Relaxed structures: amorphous Hf62Al38 oxynitride with 19% N

A learned potential made each cell by melting and quenching, and DFT then relaxed it at 0 K.

A cell of the glass, with its volume free (Al14Hf24N12O51), relaxed in r2SCAN+rVV10:
101
Lattice="10.6855 0 0 0 10.6855 0 0 0 10.6855" pbc="T T T"
O 0.017 1.403 0.154
O 4.925 1.138 0.408
N 0.663 3.987 0.462
N 1.159 6.705 0.496
O 9.244 6.003 0.648
Hf 9.526 10.395 0.595
N 3.45 8.887 0.876
O 4.423 5.602 1.102
Al 1.718 8.395 1.108
Al 1.464 2.354 1.201
Hf 7.576 5.047 1.231
O 3.112 3.246 1.366
O 6.461 3.303 1.619
Hf 5.247 7.553 1.597
O 9.922 8.745 1.653
O 2.265 0.746 1.765
Hf 4.155 10.574 1.84
Hf 0.139 5.4 1.878
O 5.922 9.497 2.11
N 6.909 6.598 2.248
O 9.022 0.629 2.311
Al 3.436 4.706 2.336
O 9.186 4.05 2.395
O 0.748 2.187 2.928
O 1.503 8.47 2.853
O 1.836 5.206 3.111
O 4.144 7.301 3.196
O 5.235 1.098 3.3
Hf 9.471 2.378 3.392
Hf 7.174 10.559 3.392
Al 1.737 0.721 3.53
O 9.562 6.647 3.461
Hf 5.926 3.114 3.639
Al 7.794 7.216 3.69
Hf 10.355 8.462 3.744
O 8.311 8.954 3.668
O 3.297 10.136 3.696
O 4.217 4.113 3.769
N 7.663 1.789 4.114
Hf 2.987 8.197 4.419
O 0.442 10.485 4.5
O 6.957 4.536 4.572
O 2.674 1.487 4.825
O 1.179 7.321 5.016
O 6.747 7.315 5.149
O 6.216 10.039 5.093
Hf 4.469 0.474 5.224
Hf 1.945 5.344 5.211
O 9.769 2.659 5.516
O 3.498 6.485 5.645
O 5.727 2.215 5.69
O 10.536 5.301 5.871
O 9.733 8.547 5.874
Hf 7.82 2.157 6.124
N 3.968 9.254 6.068
O 1.691 3.561 6.219
Hf 6.501 5.543 6.247
Al 5.832 8.565 6.179
Al 2.323 1.986 6.435
Hf 10.459 10.346 6.451
O 8.568 0.351 6.611
Al 10.649 3.717 6.666
Hf 0.029 7.061 6.902
O 4.736 4.679 7.037
O 3.845 1.558 7.143
O 1.191 0.968 7.266
N 7.377 3.88 7.267
O 1.089 8.977 7.34
O 1.813 5.945 7.391
O 5.446 7.055 7.36
Al 3.711 6.225 7.548
O 8.003 6.443 7.48
Al 2.85 9.115 7.486
Hf 5.315 2.848 7.634
O 6.677 9.203 7.66
N 6.748 1.559 8.439
N 10.383 3.697 8.467
O 3.272 7.748 8.483
Hf 7.907 10.518 8.543
O 9.967 0.055 8.71
Hf 8.499 4.832 8.671
N 10.29 6.417 8.804
Hf 6.921 7.555 8.921
O 3.086 10.146 8.943
O 3.421 5.356 9.244
Hf 1.272 0.36 9.28
Hf 1.317 5.353 9.503
O 4.985 3.335 9.748
Al 3.845 8.734 9.817
N 8.4 8.753 9.789
N 6.769 5.544 9.931
O 2.285 1.955 9.975
Al 10.177 2.994 10.135
Al 4.926 5.139 10.141
O 5.413 8.006 10.175
O 8.425 3.339 10.339
Hf 9.995 7.604 10.418
Hf 6.733 2.108 10.456
O 0.742 9.428 10.522
O 7.771 0.467 10.629
Al 3.788 2.408 10.678

A cell of the glass, with its volume free (Al14Hf23N12O49), relaxed in r2SCAN+rVV10:
98
Lattice="10.4923 0 0 0 10.4923 0 0 0 10.4923" pbc="T T T"
O 5.6 3.67 0.162
O 5.734 0.872 0.481
Hf 1.472 2.972 0.524
Hf 0.556 6.134 0.578
O 0.144 8.53 0.561
Hf 3.713 0.481 0.704
Al 8.456 7.237 0.907
O 10.42 1.615 1.012
Hf 3.404 7.76 1.061
O 4.79 6.175 1.176
O 8.019 2.797 1.271
Al 4.513 4.463 1.336
N 7.424 5.651 1.29
Hf 0.833 10.33 1.304
O 2.809 4.27 1.39
N 0.22 4.317 1.677
O 2.307 1.551 1.848
N 2.615 9.431 1.998
Hf 6.338 1.964 2.149
N 1.939 6.723 2.074
O 9.706 6.654 2.112
Al 6.158 6.89 2.245
O 7.514 8.186 2.17
Hf 8.741 4.502 2.442
O 4.858 8.204 2.51
O 4.795 3.387 2.719
O 4.588 0.78 2.815
O 10.191 9.732 2.879
O 7.455 0.706 3.243
Hf 1.854 4.921 3.171
Hf 0.732 7.962 3.287
Al 3.374 1.951 3.631
O 7.089 3.261 3.603
Hf 8.296 9.341 3.604
Hf 3.881 9.417 3.811
O 6.138 6.123 3.854
O 1.974 3.062 4
O 8.87 5.028 4.339
O 3.484 5.428 4.332
O 9.671 2.13 4.482
O 9.525 7.973 4.541
O 2.673 0.58 4.613
Hf 5.474 4.287 4.647
O 0.937 6.141 4.623
O 6.61 8.785 4.631
N 2.117 8.528 4.69
Hf 7.809 1.855 5.039
O 4.378 2.638 5.125
Al 6.038 7.174 5.33
Hf 0.853 2.265 5.497
Hf 9.524 6.281 5.577
O 8.431 10.28 5.604
O 6.091 0.789 5.748
Hf 2.814 6.807 5.732
N 4.458 8.209 5.735
O 7.047 3.615 5.997
Al 2.081 9.926 6.014
Al 6.775 9.722 6.135
O 5.24 5.637 6.216
O 7.58 7.08 6.295
Al 4.754 1.61 6.561
O 10.324 3.786 6.55
N 0.726 0.522 6.66
Al 9.493 0.046 7.034
O 2.117 2.924 7.118
N 3.534 0.313 7.174
O 8.658 1.737 7.225
O 1.852 5.693 7.247
Hf 8.421 3.781 7.397
O 2.108 8.535 7.37
O 9.229 5.709 7.524
Hf 4.26 8.928 7.707
O 5.448 2.432 7.932
Al 1.032 4.123 7.867
Al 5.196 5.637 7.945
N 6.376 9.22 7.858
N 9.528 8.916 7.963
O 4.08 6.964 8.241
Hf 2.061 1.241 8.318
Hf 8.175 7.397 8.292
O 4.02 4.636 8.808
O 6.712 5.671 8.763
Al 2.717 5.884 8.806
Hf 0.775 8.683 9.042
O 0.345 2.589 9.123
Al 4.594 3.032 9.269
O 8.17 3.692 9.373
O 1.418 4.766 9.56
Hf 6.539 9.786 9.805
N 1.612 10.353 9.814
O 8.219 0.338 9.866
N 3.211 2.08 9.914
O 9.431 6.629 9.902
O 2.101 7.177 9.895
O 7.404 8.067 10.149
O 4.414 9.233 10.083
Hf 9.046 2.034 10.154
Al 7.027 4.734 10.263

A cell of the glass, with its volume free (Al15Hf22N11O50), relaxed in r2SCAN+rVV10:
98
Lattice="10.6632 0 0 0 10.6632 0 0 0 10.6632" pbc="T T T"
N 1.116 5.32 0.009
O 7.977 1.965 0.22
Hf 4.914 9.732 0.302
O 4.401 2.791 0.521
Hf 2.759 4.095 0.5
O 3.598 7.963 0.475
O 9.034 4.33 1.032
N 0.86 7.912 1.023
N 3.15 10.609 0.955
Hf 10.203 6.106 1.097
O 8.768 8.105 1.255
N 1.997 2.386 1.411
O 5.591 0.907 1.596
Al 8.548 2.765 1.679
Hf 4.668 6.36 1.691
O 5.815 8.751 1.727
Al 3.777 1.576 1.784
Hf 2.537 8.951 2.183
O 3.516 4.885 2.282
N 6.571 6.076 2.449
Hf 10.349 8.597 2.691
N 9.703 1.938 2.778
Hf 7.239 7.973 2.761
O 0.883 10.291 2.838
N 7.216 2.963 3.006
O 3.814 7.545 3.022
Hf 0.929 1.823 3.14
O 10.213 6.315 3.067
Al 5.896 1.738 3.18
N 4.071 2.127 3.551
O 1.297 8.101 3.762
O 1.259 3.673 4.006
Hf 6.965 4.81 3.982
O 8.794 8.641 4
N 3.46 9.918 4.04
Al 8.709 2.567 4.139
O 8.997 4.29 4.441
Al 4.511 8.44 4.382
O 6.258 8.535 4.464
Hf 3.297 3.834 4.633
O 6.262 1.095 4.781
O 5.155 4.87 4.903
Hf 0.066 5.25 4.943
Hf 1.626 9.681 5.04
O 0.901 1.017 5.074
O 7.299 6.321 5.334
Hf 4.209 0.843 5.404
O 8.801 1.695 5.684
O 2.099 5.358 5.704
O 4.221 7.268 5.689
O 9.946 6.934 5.906
Hf 8.131 8.072 5.931
Al 5.675 6.329 6.067
Al 10.28 0.784 6.24
N 3.421 2.579 6.212
Al 7.122 0.956 6.342
O 1.725 8.067 6.308
O 10.421 9.713 6.287
Al 2.774 6.736 6.514
O 2.888 10.318 6.533
O 7.765 9.974 6.594
O 7.437 3.753 6.705
O 10.422 4.087 6.715
O 5.491 0.295 6.985
O 6.253 7.781 7.218
Al 8.98 3.016 7.253
Hf 0.076 8.063 7.495
O 5.408 5.425 7.582
O 10.213 1.543 7.803
Al 6.207 3.906 7.906
O 7.638 1.616 8.04
Al 3.365 2.362 8.034
O 8.793 7.951 8.054
O 3.183 6.785 8.245
Hf 6.489 9.618 8.185
Al 2.968 9.785 8.173
O 0.716 6.391 8.396
O 5.043 2.729 8.501
Hf 0.631 4.392 8.611
O 3.041 0.753 8.824
O 4.445 9.015 8.843
Hf 5.037 6.877 8.939
O 1.519 8.952 8.874
O 9.43 3.659 9.023
N 2.15 3.163 9.233
Hf 9.052 0.965 9.446
O 8.298 9.827 9.549
O 6.803 4.119 9.612
O 5.91 0.27 9.716
O 6.491 8.02 9.882
Hf 1.925 7.225 10.044
Al 8.305 8.032 9.958
Al 8.39 4.624 10.073
O 8.861 6.316 10.122
Hf 6.007 2.179 10.24
Hf 1.824 1.179 10.408
O 4.292 5.635 10.434
O 10.653 0.635 10.519

A cell of the glass, with its volume free (Al14Hf24N12O51), relaxed in r2SCAN+rVV10:
101
Lattice="10.5716 0 0 0 10.5716 0 0 0 10.5716" pbc="T T T"
O 0.521 9.564 0.045
Hf 5.609 0.202 0.117
Al 4.764 7.763 0.116
O 9.688 4.213 0.381
Hf 5.66 4.843 0.372
O 8.587 7.142 0.501
O 1.785 1.418 0.703
O 9.893 1.727 0.749
O 7.165 1.38 0.917
Al 0.582 3.048 0.883
Al 7.791 8.614 1.132
Hf 10.089 5.973 1.238
O 5.95 8.83 1.184
N 3.936 6.538 1.255
O 9.066 9.76 1.724
O 1.499 5.719 1.818
N 4.618 0.422 1.871
Al 0.292 9.36 1.852
O 4.197 3.869 2.028
O 2.216 9.017 2.004
N 6.54 5.348 2.177
Hf 2.616 0.493 2.299
Hf 8.432 0.973 2.447
O 0.045 7.73 2.518
O 1.01 3.21 2.615
O 7.531 8.108 2.889
Al 2.735 3.593 3.025
O 9.223 5.608 3.049
Hf 4.773 5.696 3.049
Hf 2.251 7.269 2.958
O 0.681 0.008 3.128
O 7.136 2.74 3.297
Hf 5.613 9.167 3.329
Hf 5.28 1.653 3.422
O 4.164 7.594 3.601
N 6.95 0.245 3.67
N 3.133 1.949 3.758
Hf 7.589 4.637 3.838
Hf 9.04 7.518 3.913
N 9.424 1.642 4.082
O 2.952 4.994 4.118
Al 0.205 2.854 4.203
N 4.373 10.33 4.607
O 5.721 4.927 4.684
Al 10.554 0.196 4.842
O 1.492 7.161 4.934
O 0.298 4.38 4.971
O 6.174 8.317 5.123
O 9.805 9.002 5.086
O 8.066 6.35 5.207
Hf 7.657 1.507 5.309
O 5.614 2.179 5.438
O 0.959 1.818 5.522
Hf 2.987 0.937 5.662
O 7.998 3.6 5.77
O 1.47 10.055 5.768
Hf 1.738 5.271 5.908
Al 5.237 9.479 6.14
Al 6.824 7.119 6.191
Hf 4.995 4.046 6.337
O 9.32 0.662 6.477
Hf 0.663 8.339 6.48
N 6.696 0.076 6.669
N 3.632 2.539 7.041
O 3.608 5.416 6.962
O 6.212 5.71 7.144
O 0.654 6.352 7.243
O 4.704 8.024 7.229
O 4.007 10.399 7.27
Hf 0.038 1.983 7.423
Al 7.774 4.269 7.431
O 1.153 3.784 7.476
O 7.486 8.143 7.464
Hf 5.44 1.4 7.682
O 6.291 3.271 7.698
Hf 8.192 10.07 8.019
Al 4.693 6.413 8.118
O 9.892 8.687 8.105
O 1.824 8.808 8.144
O 9.172 3.228 8.235
O 8.661 5.607 8.274
Al 3.569 8.896 8.324
O 1.438 1.286 8.681
Hf 0.034 4.985 8.751
O 9.603 0.827 9.018
O 6.998 1.013 9.047
Hf 2.913 2.787 9.006
O 3.414 7.118 9.236
Hf 7.736 7.153 9.19
Al 0.578 8.326 9.34
O 4.457 1.526 9.577
O 4.029 4.455 9.642
N 5.893 6.586 9.723
O 4.415 9.331 9.822
O 7.624 9.186 9.893
Hf 8.301 2.323 10.04
N 0.593 6.617 9.999
Al 0.48 0.696 10.141
N 1.467 3.914 10.076
O 7.094 3.853 10.111
Hf 2.521 5.732 10.517

A cell of the glass, with its volume free (Al14Hf23N12O49), relaxed in r2SCAN+rVV10:
98
Lattice="10.4004 0 0 0 10.4004 0 0 0 10.4004" pbc="T T T"
O 2.602 5.852 0.182
O 7.535 6.773 0.178
O 5.112 5.462 0.509
O 7.992 1.258 0.745
O 5.329 8.417 0.74
Hf 6.879 9.733 0.841
O 3.112 2.605 0.97
Al 9.15 7.252 1.009
Hf 1.303 8.909 0.988
O 10.298 2.649 1.067
Hf 6.9 5.024 1.302
Hf 1.362 1.442 1.522
O 5.991 2.861 1.45
O 9.084 5.446 1.488
Hf 4.478 6.985 1.843
O 8.303 8.58 1.986
O 3.067 0.1 2.113
Hf 4.445 1.653 2.338
O 0.275 7.501 2.297
O 2.681 7.988 2.441
O 0.412 10.223 2.431
N 6.217 0.452 2.472
Hf 7.695 2.073 2.722
O 3.36 5.501 2.66
O 6.119 6.323 2.825
Al 1.711 6.451 2.826
O 0.991 4.794 2.878
O 7.46 4.075 3.118
O 1.982 2.31 3.463
O 9.533 2.615 3.482
Hf 9.502 4.755 3.457
O 4.976 8.408 3.549
Al 3.41 9.326 3.526
O 4.557 3.189 3.65
Hf 9.404 8.741 3.691
O 9.026 6.676 4.01
Hf 2.8 4.215 4.083
O 4.166 0.452 4.423
Al 6.276 7.216 4.4
Hf 6.134 10.294 4.39
N 7.06 1.765 4.638
O 2.028 6.256 4.596
O 9.666 0.159 4.845
Hf 0.473 1.885 4.818
N 7.467 8.669 4.868
Hf 6.082 3.878 4.951
O 2.728 9.07 5.191
O 7.022 5.673 5.3
O 9.901 4.72 5.382
O 10.365 8.201 5.517
N 4.257 4.684 5.79
O 1.717 3.472 5.874
O 5.413 7.483 6.033
Al 3.186 0.307 6.079
Hf 8.955 6.374 6.09
Hf 1.881 7.452 6.091
O 1.43 0.634 6.163
O 9.687 2.459 6.332
Al 0.075 9.83 6.376
O 6.154 0.177 6.613
Hf 7.997 1.457 6.59
O 3.882 1.906 6.668
O 6.511 3.135 6.743
Al 3.256 3.516 6.827
Al 4.73 6.097 6.931
Hf 6.83 8.693 6.915
O 0.55 6.228 7.129
Hf 0.161 4.101 7.347
O 3.165 6.783 7.534
O 8.623 4.759 7.552
N 9.141 10.218 7.581
O 1.072 8.841 7.698
N 8.214 7.47 7.787
O 3.575 10.192 7.87
Hf 5.263 1.326 8.145
O 5.982 5.535 8.143
Al 7.094 4.011 8.225
O 2.73 4.009 8.411
N 7.425 1.779 8.553
O 5.715 8.198 8.607
Al 9.389 8.588 8.709
O 10.08 2.723 8.827
Al 2.058 9.861 8.819
Al 6.864 6.85 8.98
Hf 1.649 6.757 9.094
O 5.182 3.074 9.226
O 0.457 5.107 9.251
Hf 9.273 0.948 9.453
Al 4.54 9.113 9.651
N 2.778 8.558 9.931
O 8.352 9.484 9.878
N 5.435 0.392 9.98
N 0.984 0.323 10.107
N 7.615 3.96 10.067
N 0.014 7.776 10.093
Al 6.656 2.28 10.245
Hf 3.657 4.159 10.191
Hf 9.645 4.083 10.335

A cell of the glass, with its volume free (Al14Hf24N12O51), relaxed in r2SCAN+rVV10:
101
Lattice="10.6329 0 0 0 10.6329 0 0 0 10.6329" pbc="T T T"
O 2.617 3.925 0.008
O 6.239 7.418 0.104
Hf 7.987 8.355 0.146
N 4.052 1.762 0.152
O 4.767 5.358 0.162
Hf 7.719 1.957 0.388
Al 2.149 2.171 0.471
O 1.441 0.516 0.89
N 2.707 7.437 0.852
O 9.103 3.685 0.968
O 0.757 5.778 1.11
N 9.268 7.118 1.143
Hf 2.752 5.439 1.308
Al 5.659 6.322 1.529
Hf 0.646 7.869 1.609
O 7.568 9.463 1.716
O 9.159 1.21 1.797
Al 4.882 1.499 1.759
Hf 3.862 8.961 1.784
O 6.529 2.143 2.109
O 1.475 2.603 2.148
O 7.057 5.529 2.196
O 5.399 7.925 2.47
O 4.36 5.703 2.63
O 10.299 9.575 2.565
Al 8.752 10.354 2.661
N 4.862 10.521 2.729
Hf 0.989 0.548 2.845
O 4.298 2.859 2.886
Hf 9.321 2.905 3.016
Hf 8.547 6.341 3.033
O 2.134 9.172 2.964
Al 6.435 9.237 3.239
O 2.144 4.874 3.287
Al 2.602 2.994 3.502
O 9.941 4.783 3.465
O 0.624 7.175 3.655
Al 5.887 2.672 3.836
O 2.568 1.184 3.933
O 7.791 8.006 3.862
O 7.58 10.631 3.911
N 10.377 1.637 4.211
Al 0.748 5.509 4.217
Al 4.002 0.224 4.323
O 7.695 3.028 4.275
Hf 4.076 5.447 4.556
Al 1.783 8.289 4.588
O 7.98 5.735 4.957
O 2.982 3.757 5.145
O 5.844 9.118 5.143
N 5.156 1.419 5.191
O 5.574 4.012 5.159
O 3.222 9.534 5.307
O 5.487 6.601 5.421
Al 7.31 4.256 5.518
N 2.821 6.894 5.529
Hf 6.804 0.263 5.747
O 0.688 9.148 5.687
Hf 7.376 7.499 5.841
O 0.492 5.479 5.964
Hf 10.163 1.571 6.274
Hf 4.405 8.103 6.395
O 8.254 9.34 6.442
Hf 3.882 2.566 6.461
O 2.286 1.441 6.568
O 8.216 1.402 6.707
O 9.06 6.845 6.992
Hf 1.983 10.196 7.019
O 8.11 4.237 7.117
O 10.596 3.24 7.163
Al 9.799 5.113 7.181
Hf 9.948 8.636 7.349
Hf 1.971 6.072 7.423
N 10.603 0.09 7.623
O 6.191 7.701 7.578
O 6.14 10.58 7.627
O 3.82 9.48 7.832
O 2.763 4.053 7.933
O 1.228 7.966 7.947
O 4.666 2.116 8.232
O 5.593 4.779 8.211
N 3.587 6.922 8.414
Hf 7.998 0.149 8.504
Al 1.092 3.537 8.545
Al 7.25 4.332 8.669
N 0.273 5.227 8.767
Hf 5.451 6.586 9.052
O 2.12 10.458 9.058
N 9.044 9.16 9.211
Hf 4.859 0.297 9.26
O 8.025 5.645 9.52
O 9.127 1.43 9.627
Hf 2.566 8.466 9.569
O 1.067 2.192 9.653
Hf 4.412 3.565 9.67
Hf 0.252 0.208 9.778
O 6.638 3.223 9.882
N 6.72 0.345 10.14
O 0.722 8.886 10.511
O 4.153 9.44 10.504
Hf 9.744 5.325 10.602
